Relaxed point defects in Te3Bi2SbBa7K (P21/m)

Each is one defect in a periodic cell, named by the atoms that it adds and removes. Nearby atoms may have rearranged, and its site needn't be the most stable one. Unless it was free, the lattice is the bulk crystal's, which may come from another functional.

One Te vacancy (Ba42Bi12K6Sb6Te17), relaxed in r2SCAN+rVV10:
83
Lattice="13.9686 0 0.0857 13.9686 15.4251 0.0857 13.9827 0 17.4049" pbc="T T T"
Ba 9.199 1.285 0.209
Ba 9.204 6.408 0.225
Ba 23.173 11.588 0.311
Ba 13.095 1.285 1.644
Ba 13.1 6.427 1.643
Ba 13.1 11.569 1.643
Bi 6.171 1.285 1.924
Sb 15.519 3.856 1.853
Sb 15.521 8.998 1.858
Sb 15.519 14.14 1.853
Bi 20.149 6.407 2.055
Bi 20.149 11.589 2.055
Te 10.634 3.852 2.681
Te 10.638 8.998 2.68
Te 24.603 14.144 2.767
Ba 17.17 1.285 3.628
Ba 17.164 6.425 3.632
Ba 17.164 11.571 3.632
Ba 6.982 3.824 3.941
Ba 21.017 8.998 3.971
Ba 20.95 14.172 4.027
Ba 10.164 1.285 5.142
Ba 14.251 3.858 5.064
Ba 10.191 6.417 5.147
Ba 14.262 8.998 5.08
Ba 24.16 11.579 5.232
Ba 28.219 14.138 5.15
Te 17.693 3.842 6.168
Te 17.699 8.998 6.151
Te 31.661 14.154 6.254
Bi 13.066 1.285 6.839
Bi 13.092 6.425 6.862
Bi 27.06 11.571 6.948
Te 22.626 3.852 7.031
Te 22.639 8.998 7.004
Te 22.626 14.144 7.031
K 20.149 6.436 7.277
K 20.149 11.56 7.277
K 20.144 1.285 7.657
Ba 16.169 1.285 8.475
Ba 16.263 6.429 8.511
Ba 30.232 11.567 8.596
Ba 11.691 3.859 8.953
Ba 25.662 8.998 9.044
Ba 25.66 14.137 9.039
K 21.83 3.951 10.341
K 21.778 8.998 10.298
K 21.83 14.045 10.341
Bi 14.873 3.847 10.603
Te 19.287 6.435 10.566
Te 19.287 11.561 10.566
Bi 28.83 8.998 10.692
Bi 28.841 14.149 10.688
Te 24.21 1.285 11.407
Te 24.242 6.44 11.417
Te 24.242 11.556 11.417
Ba 17.765 3.853 12.313
Ba 13.677 1.285 12.39
Ba 31.713 8.998 12.416
Ba 31.733 14.143 12.399
Ba 27.664 6.424 12.478
Ba 27.664 11.572 12.478
Ba 20.938 1.285 13.541
Ba 20.887 6.439 13.62
Ba 34.856 11.557 13.705
Ba 24.76 3.864 13.944
Ba 24.76 14.132 13.944
Ba 24.758 8.998 13.952
Te 17.343 1.285 14.748
Te 31.296 6.416 14.88
Te 31.296 11.58 14.88
Bi 21.778 3.843 15.516
Bi 21.791 8.998 15.562
Bi 35.747 14.153 15.601
Sb 26.415 1.285 15.702
Sb 26.419 6.426 15.706
Sb 26.419 11.57 15.706
Ba 28.834 3.853 15.913
Ba 28.834 8.998 15.919
Ba 28.834 14.143 15.913
Ba 18.758 3.852 17.266
Ba 32.729 8.998 17.38
Ba 32.726 14.144 17.352
